Relaxed structures from a DFT study of an ordered monolayer of the thiol C6H5F9S (R-SH → RS* + ½ H2, R = 1H,1H,2H,2H-perfluorohexyl) on bare Cu(111)

They can include metastable forms, forms that only their symmetry keeps from distorting, and reference structures, such as a clean host or a free molecule. Many lattices were held, and may come from another functional. Learned potentials proposed many of the starting structures, and made any amorphous part.

A slab (12 C, 40 Cu, 18 F, 8 H and 2 S atoms), relaxed in rev-vdW-DF2 with the first 20 atoms held:
80
Lattice="10.07 4.3604 0 -2.5175 4.3604 0 0 0 36" pbc="T T F"
Cu 0 1.453 1
Cu 2.518 1.453 1
Cu -1.259 3.634 1
Cu 1.259 3.634 1
Cu 3.776 3.634 1
Cu 6.294 3.634 1
Cu 2.518 5.814 1
Cu 5.035 5.814 1
Cu 7.553 5.814 1
Cu 6.294 7.994 1
Cu 1.259 0.727 3.055
Cu 0 2.907 3.055
Cu 2.517 2.907 3.055
Cu 5.035 2.907 3.055
Cu 1.259 5.087 3.055
Cu 3.776 5.087 3.055
Cu 6.294 5.087 3.055
Cu 8.811 5.087 3.055
Cu 5.035 7.267 3.055
Cu 7.553 7.267 3.055
Cu 0.006 0.011 5.112
Cu 3.783 2.177 5.134
Cu 0.016 4.361 5.138
Cu 2.514 4.373 5.137
Cu 5.051 4.359 5.13
Cu 7.547 4.369 5.134
Cu 6.304 6.543 5.132
Cu 1.271 2.209 5.154
Cu 3.762 6.549 5.184
Cu 8.803 6.538 5.15
Cu 3.799 3.639 7.146
Cu 0.024 1.46 7.193
Cu 2.503 1.466 7.189
Cu -1.253 3.65 7.193
Cu 5.049 5.806 7.163
Cu 6.327 8.012 7.154
Cu 1.268 3.601 7.319
Cu 6.327 3.594 7.299
Cu 2.536 5.823 7.31
Cu 7.599 5.855 7.295
S 6.859 4.777 9.155
S 1.524 4.922 9.16
H 6.596 8.224 9.534
H 3.821 4.353 9.81
C 8.278 4.173 10.186
C 2.864 4.422 10.349
H 8.98 6.198 10.562
H 2.589 3.428 10.733
H 5.407 7.649 10.736
C 8.7 5.294 11.13
H 3.108 6.47 11.052
F -1.565 4.744 11.164
C 2.92 5.465 11.467
F 5.259 5.223 11.815
H 7.872 5.561 11.806
C -0.171 0.525 11.966
H 1.965 5.498 12.011
F 0.379 2.769 12.465
C 4.028 5.147 12.452
F 7.166 8.02 12.566
F 3.905 3.854 12.921
C 0.153 1.56 13.085
F 6.827 3.014 13.19
F 2.509 1.3 13.254
C 4.074 6.11 13.678
F -0.956 1.672 13.876
C 1.37 1.261 14.011
F 6.374 5.706 14.185
F 2.845 6.098 14.276
F -1.279 4.377 14.552
F 1.624 3.532 14.776
C 5.143 5.793 14.769
C 1.568 2.252 15.206
F 4.837 4.592 15.343
F 8.178 3.68 15.466
F 2.733 1.951 15.822
C 5.269 6.834 15.93
F 0.563 2.134 16.099
F 4.098 6.973 16.587
F 6.205 6.385 16.798

A slab (12 C, 40 Cu, 18 F, 8 H and 2 S atoms), relaxed in rev-vdW-DF2 with the first 20 atoms held:
80
Lattice="10.07 4.3604 0 -2.5175 4.3604 0 0 0 36" pbc="T T F"
Cu 0 1.453 1
Cu 2.518 1.453 1
Cu -1.259 3.634 1
Cu 1.259 3.634 1
Cu 3.776 3.634 1
Cu 6.294 3.634 1
Cu 2.518 5.814 1
Cu 5.035 5.814 1
Cu 7.553 5.814 1
Cu 6.294 7.994 1
Cu 1.259 0.727 3.055
Cu 0 2.907 3.055
Cu 2.517 2.907 3.055
Cu 5.035 2.907 3.055
Cu 1.259 5.087 3.055
Cu 3.776 5.087 3.055
Cu 6.294 5.087 3.055
Cu 8.811 5.087 3.055
Cu 5.035 7.267 3.055
Cu 7.553 7.267 3.055
Cu 0.007 0.004 5.126
Cu 1.267 2.195 5.108
Cu -0.013 4.36 5.143
Cu 2.53 4.374 5.136
Cu 5.021 4.358 5.143
Cu 7.555 4.386 5.141
Cu 3.764 6.54 5.137
Cu 6.298 6.538 5.126
Cu 8.801 6.553 5.143
Cu 3.797 2.196 5.193
Cu 0.028 1.466 7.152
Cu 2.502 1.463 7.185
Cu 1.257 3.639 7.153
Cu 6.303 3.64 7.181
Cu 5.052 5.833 7.167
Cu 6.287 8.003 7.16
Cu 3.785 3.624 7.333
Cu -1.255 3.681 7.308
Cu 2.497 5.829 7.318
Cu 7.54 5.795 7.317
S 3.236 4.8 9.219
S 8.362 6.828 9.173
H 1.496 3.115 9.591
H 6.139 7.79 9.603
C 1.823 4.016 10.136
H 0.989 4.735 10.147
C 7.018 7.553 10.227
H 7.418 8.489 10.644
H 6.301 5.606 10.885
C 6.67 6.549 11.321
H 3.188 3.054 11.54
C 2.266 3.66 11.554
F 4.393 7.238 11.577
F 1.048 1.611 11.672
H 7.563 6.317 11.925
H 2.477 4.569 12.14
F -0.034 3.49 12.159
C 5.597 7.089 12.249
C 1.189 2.859 12.265
F 8.46 3.979 12.723
F 5.089 4.901 12.991
C 5.363 6.159 13.477
C 1.49 2.638 13.776
F 3.022 6.418 13.81
F 2.775 2.173 13.879
F -0.743 1.886 14.205
F -1.637 4.732 14.176
F 6.532 6.115 14.186
F 1.421 3.862 14.392
C 0.559 1.645 14.541
C 4.22 6.542 14.462
F 6.897 3.476 14.861
F 4.087 4.357 15.476
C 4.133 5.677 15.764
C 0.658 1.729 16.1
F 3.003 6.016 16.426
F 1.949 1.67 16.499
F -0.013 0.684 16.634
F 0.107 2.873 16.559
F 5.192 5.913 16.568

A slab (12 C, 40 Cu, 18 F, 8 H and 2 S atoms), relaxed in rev-vdW-DF2 with the first 20 atoms held:
80
Lattice="10.07 4.3604 0 -2.5175 4.3604 0 0 0 36" pbc="T T F"
Cu 0 1.453 1
Cu 2.518 1.453 1
Cu -1.259 3.634 1
Cu 1.259 3.634 1
Cu 3.776 3.634 1
Cu 6.294 3.634 1
Cu 2.518 5.814 1
Cu 5.035 5.814 1
Cu 7.553 5.814 1
Cu 6.294 7.994 1
Cu 1.259 0.727 3.055
Cu 0 2.907 3.055
Cu 2.517 2.907 3.055
Cu 5.035 2.907 3.055
Cu 1.259 5.087 3.055
Cu 3.776 5.087 3.055
Cu 6.294 5.087 3.055
Cu 8.811 5.087 3.055
Cu 5.035 7.267 3.055
Cu 7.553 7.267 3.055
Cu 0.005 0.013 5.113
Cu 1.265 2.192 5.147
Cu 3.759 2.177 5.133
Cu 2.503 4.361 5.123
Cu 5.035 4.358 5.131
Cu 7.54 4.374 5.135
Cu 6.3 6.543 5.136
Cu 8.799 6.544 5.148
Cu 3.777 6.567 5.132
Cu 0.018 4.381 5.203
Cu -0.01 1.453 7.17
Cu -1.277 3.65 7.199
Cu 3.778 3.644 7.153
Cu 2.524 5.819 7.164
Cu 5.013 5.819 7.158
Cu 6.307 8.003 7.154
Cu 6.288 3.599 7.294
Cu 1.243 3.659 7.316
Cu 7.578 5.843 7.31
Cu 2.539 1.463 7.354
S 1.778 2.544 9.237
S 6.798 4.772 9.164
H 6.445 8.014 9.534
H 4.048 3.348 9.692
H 2.817 4.61 9.984
C 3.059 3.547 10.136
C 8.111 3.938 10.176
H 5.142 7.382 10.584
H 8.975 5.818 10.853
C 8.548 4.894 11.279
F -1.796 4.093 11.493
C 3.052 3.189 11.622
H 3.219 2.109 11.769
F 5.395 3.555 11.898
H 7.684 5.178 11.901
H 2.082 3.44 12.084
F 4.038 5.301 12.125
C 9.597 4.267 12.178
C 4.145 3.943 12.358
F 6.681 7.375 12.601
F 0.111 2.039 13.005
C -0.198 0.771 13.443
F -0.389 4.742 13.752
C 4.122 3.722 13.9
F 3.952 2.382 14.136
F 8.709 5.182 14.162
F 5.806 5.394 14.217
F 6.392 3.264 14.445
F 3.035 4.388 14.401
C -1.586 4.675 14.41
C 5.399 4.173 14.675
F -1.816 3.387 14.793
F 1.155 2.48 15.458
C 1.067 1.157 15.725
C 5.216 4.291 16.223
F -0.325 5.131 16.368
F 0.01 0.946 16.538
F 4.44 5.35 16.54
F 4.651 3.166 16.721
F 6.429 4.459 16.794

A slab (6 C, 24 Cu, 9 F, 4 H and 1 S atoms), relaxed in rev-vdW-DF2 with the first 12 atoms held:
44
Lattice="5.035 4.3604 0 -2.5175 4.3604 0 0 0 36" pbc="T T F"
Cu 0 1.453 1
Cu -1.259 3.634 1
Cu 1.259 3.634 1
Cu 3.776 3.634 1
Cu 0 5.814 1
Cu 2.518 5.814 1
Cu 0 2.907 3.055
Cu 2.518 2.907 3.055
Cu -1.259 5.087 3.055
Cu 1.259 5.087 3.055
Cu 3.776 5.087 3.055
Cu 2.518 7.267 3.055
Cu -1.248 2.186 5.114
Cu 1.276 2.171 5.126
Cu 0.013 4.381 5.148
Cu 2.533 4.361 5.135
Cu 1.261 6.548 5.151
Cu 2.509 8.707 5.158
Cu 0.015 1.462 7.188
Cu -1.231 3.634 7.195
Cu 1.271 3.629 7.156
Cu 2.566 5.823 7.167
Cu 3.802 3.677 7.327
Cu 0.011 5.787 7.312
S 0.785 6.829 9.191
H 1.087 3.504 9.466
C 1.843 3.084 10.154
H 1.045 1.067 10.308
F -1.022 2.536 10.711
H 2.211 3.897 10.793
C 1.268 1.927 10.964
C -0.028 2.314 11.651
H -0.529 5.951 11.726
F 4.44 4.397 11.928
F 0.111 3.492 12.362
F 2.157 5.833 12.385
C -0.52 1.213 12.637
C 3.14 5.788 13.338
F 0.434 1.078 13.611
F 2.706 3.458 13.785
F 3.159 6.972 14.014
C 2.728 4.681 14.366
F 1.487 4.964 14.821
F 3.577 4.649 15.414

A slab (6 C, 24 Cu, 9 F, 4 H and 1 S atoms), relaxed in rev-vdW-DF2 with the first 12 atoms held:
44
Lattice="5.035 4.3604 0 -2.5175 4.3604 0 0 0 36" pbc="T T F"
Cu 0 1.453 1
Cu -1.259 3.634 1
Cu 1.259 3.634 1
Cu 3.776 3.634 1
Cu 0 5.814 1
Cu 2.518 5.814 1
Cu 0 2.907 3.055
Cu 2.518 2.907 3.055
Cu -1.259 5.087 3.055
Cu 1.259 5.087 3.055
Cu 3.776 5.087 3.055
Cu 2.518 7.267 3.055
Cu -2.511 4.361 5.113
Cu 0.007 4.364 5.122
Cu 2.519 4.361 5.135
Cu 3.772 6.533 5.141
Cu 1.279 2.197 5.17
Cu 1.262 6.521 5.167
Cu 0.01 1.454 7.187
Cu -1.263 3.63 7.179
Cu 3.81 3.628 7.173
Cu 1.255 3.642 7.259
Cu -0.059 5.826 7.267
Cu 2.603 5.812 7.281
S 1.259 5.127 9.058
H -0.493 2.761 10.03
F -1.689 4.943 10.185
H 1.982 3.148 10.269
C 1.274 3.953 10.513
C -0.075 3.341 10.872
C -1.127 4.339 11.298
H 1.676 4.541 11.349
F 2.316 6.944 11.502
H 0.092 2.639 11.701
F 4.165 4.635 12.007
F -0.593 5.362 12.073
C 2.698 8.12 12.1
C 2.939 7.86 13.622
F -0.859 2.942 13.809
F 2.072 5.63 13.88
F 3.149 2.931 13.976
F 0.379 0.329 14.285
C 1.891 6.907 14.287
F 2.042 6.953 15.628

A slab (6 C, 24 Cu, 9 F, 4 H and 1 S atoms), relaxed in rev-vdW-DF2 with the first 12 atoms held:
44
Lattice="5.035 4.3604 0 -2.5175 4.3604 0 0 0 36" pbc="T T F"
Cu 0 1.453 1
Cu -1.259 3.634 1
Cu 1.259 3.634 1
Cu 3.776 3.634 1
Cu 0 5.814 1
Cu 2.518 5.814 1
Cu 0 2.907 3.055
Cu 2.518 2.907 3.055
Cu -1.259 5.087 3.055
Cu 1.259 5.087 3.055
Cu 3.776 5.087 3.055
Cu 2.518 7.267 3.055
Cu -1.254 2.179 5.122
Cu 1.264 2.189 5.129
Cu 0.022 4.356 5.145
Cu 5.024 4.353 5.145
Cu 1.267 6.549 5.144
Cu 2.526 4.353 5.152
Cu 0.019 1.462 7.181
Cu -1.242 3.643 7.197
Cu 0.003 5.809 7.174
Cu 2.544 5.863 7.18
Cu 1.249 3.623 7.297
Cu 3.819 3.636 7.316
S 2.517 4.131 9.127
H 0.725 1.716 10.006
F -0.46 3.882 10.212
H 0.679 6.4 10.17
C 2.527 2.855 10.483
C 1.169 2.271 10.851
C 0.141 3.283 11.307
H 2.979 3.367 11.344
F 3.604 5.882 11.603
H 1.328 1.549 11.664
F 0.709 4.308 12.054
F 2.937 7.938 12.088
C -1.038 2.712 12.161
C -0.736 2.486 13.677
F 0.516 1.948 13.828
F 3.471 4.613 14.012
F 2.015 6.259 14.132
F -0.768 3.688 14.318
C 3.29 5.894 14.401
F 3.493 5.97 15.734

A slab (6 C, 28 Cu, 9 F, 4 H and 1 S atoms), relaxed in rev-vdW-DF2 with the first 14 atoms held:
48
Lattice="5.035 4.3604 0 -6.2938 2.1802 0 0 0 36" pbc="T T F"
Cu -2.518 1.453 1
Cu 0 1.453 1
Cu -3.776 3.634 1
Cu -1.259 3.634 1
Cu 1.259 3.634 1
Cu 3.776 3.634 1
Cu 0 5.814 1
Cu -1.259 0.727 3.055
Cu -5.035 2.907 3.055
Cu -2.518 2.907 3.055
Cu 0 2.907 3.055
Cu 2.517 2.907 3.055
Cu -1.259 5.087 3.055
Cu 1.259 5.087 3.055
Cu -3.757 2.151 5.15
Cu -1.262 2.161 5.135
Cu 1.252 2.159 5.135
Cu 0.001 4.346 5.126
Cu 2.527 4.345 5.144
Cu -2.519 4.358 5.161
Cu 5.018 4.35 5.167
Cu 0.034 1.468 7.249
Cu -3.79 3.588 7.211
Cu -1.256 3.624 7.208
Cu 1.24 3.609 7.19
Cu 0.002 5.783 7.198
Cu -2.521 1.451 7.274
Cu 3.747 3.541 7.314
S -1.374 0.59 9.088
H 1.425 4.43 9.918
H -3.532 2.564 10.088
C 2.305 4.914 10.368
F -1.244 3.401 10.62
C -3.12 1.927 10.891
H 2.69 4.28 11.175
H -3.922 1.788 11.637
C -1.984 2.691 11.553
F -1.295 5.68 12.039
F -3.593 4.355 12.097
F -1.104 1.844 12.195
C -2.498 3.707 12.618
C -1.471 4.792 13.067
F -0.269 4.202 13.342
F -2.912 3.004 13.718
F 3.179 3.982 14.151
C -1.883 5.628 14.322
F -6.025 2.27 14.482
F -1.885 4.872 15.437

A slab (6 C, 28 Cu, 9 F, 4 H and 1 S atoms), relaxed in rev-vdW-DF2 with the first 14 atoms held:
48
Lattice="5.035 4.3604 0 -6.2938 2.1802 0 0 0 36" pbc="T T F"
Cu -2.518 1.453 1
Cu 0 1.453 1
Cu -3.776 3.634 1
Cu -1.259 3.634 1
Cu 1.259 3.634 1
Cu 3.776 3.634 1
Cu 0 5.814 1
Cu -1.259 0.727 3.055
Cu -5.035 2.907 3.055
Cu -2.518 2.907 3.055
Cu 0 2.907 3.055
Cu 2.517 2.907 3.055
Cu -1.259 5.087 3.055
Cu 1.259 5.087 3.055
Cu -3.772 2.172 5.146
Cu -1.249 2.172 5.141
Cu 2.524 4.345 5.126
Cu -1.253 6.515 5.124
Cu 1.285 2.154 5.162
Cu -2.509 4.335 5.167
Cu -0.008 4.327 5.157
Cu -2.51 1.416 7.193
Cu 0.025 1.422 7.205
Cu 1.277 3.623 7.214
Cu 3.792 3.659 7.198
Cu 0.009 5.791 7.205
Cu -3.784 3.615 7.333
Cu -1.213 3.582 7.323
S -2.472 3.94 9.18
H -3.246 1.713 9.829
H -0.758 1.483 9.919
C -2.645 2.492 10.323
C -1.29 1.946 10.77
H -0.651 2.745 11.18
H -3.214 2.883 11.18
F -0.834 6.174 11.269
F 2.684 4.267 11.375
C -1.506 0.896 11.845
C -0.206 0.2 12.352
F 0.621 1.166 12.866
F -2.117 1.471 12.943
F 0.308 4.346 12.946
F -2.436 4.627 12.907
C -1.664 5.628 13.434
C -0.359 4.948 13.961
F 3.99 3.975 14.516
F 0.454 5.843 14.557
F -0.702 4.002 14.863

A slab (6 C, 28 Cu, 9 F, 4 H and 1 S atoms), relaxed in rev-vdW-DF2 with the first 14 atoms held:
48
Lattice="5.035 4.3604 0 -6.2938 2.1802 0 0 0 36" pbc="T T F"
Cu -2.518 1.453 1
Cu 0 1.453 1
Cu -3.776 3.634 1
Cu -1.259 3.634 1
Cu 1.259 3.634 1
Cu 3.776 3.634 1
Cu 0 5.814 1
Cu -1.259 0.727 3.055
Cu -5.035 2.907 3.055
Cu -2.518 2.907 3.055
Cu 0 2.907 3.055
Cu 2.517 2.907 3.055
Cu -1.259 5.087 3.055
Cu 1.259 5.087 3.055
Cu -3.768 2.167 5.125
Cu -1.246 2.163 5.137
Cu 0 4.35 5.127
Cu 2.532 4.336 5.143
Cu 1.245 2.155 5.161
Cu -2.516 4.368 5.156
Cu -1.261 6.529 5.168
Cu -2.518 1.442 7.184
Cu -3.759 3.603 7.209
Cu -1.246 3.615 7.198
Cu 1.257 3.607 7.213
Cu 0.05 5.769 7.198
Cu 0.014 1.46 7.322
Cu 3.761 3.584 7.332
S -0.405 0.23 9.183
H -2.676 0.959 9.687
H -1.129 3.053 9.776
C -1.724 1.005 10.24
C -1.45 2.45 10.646
H -2.388 2.892 11.021
H 3.223 4.71 11.12
F 0.202 4.799 11.171
F 0.839 2.181 11.306
C -0.41 2.591 11.74
C -0.265 4.063 12.235
F -1.511 4.536 12.567
F -0.737 1.796 12.821
F -3.876 2.258 12.915
F 1.945 3.909 13.118
C 0.68 4.314 13.451
C 0.776 5.802 13.927
F -0.409 6.233 14.405
F 0.253 3.585 14.521
F -3.337 1.521 14.911
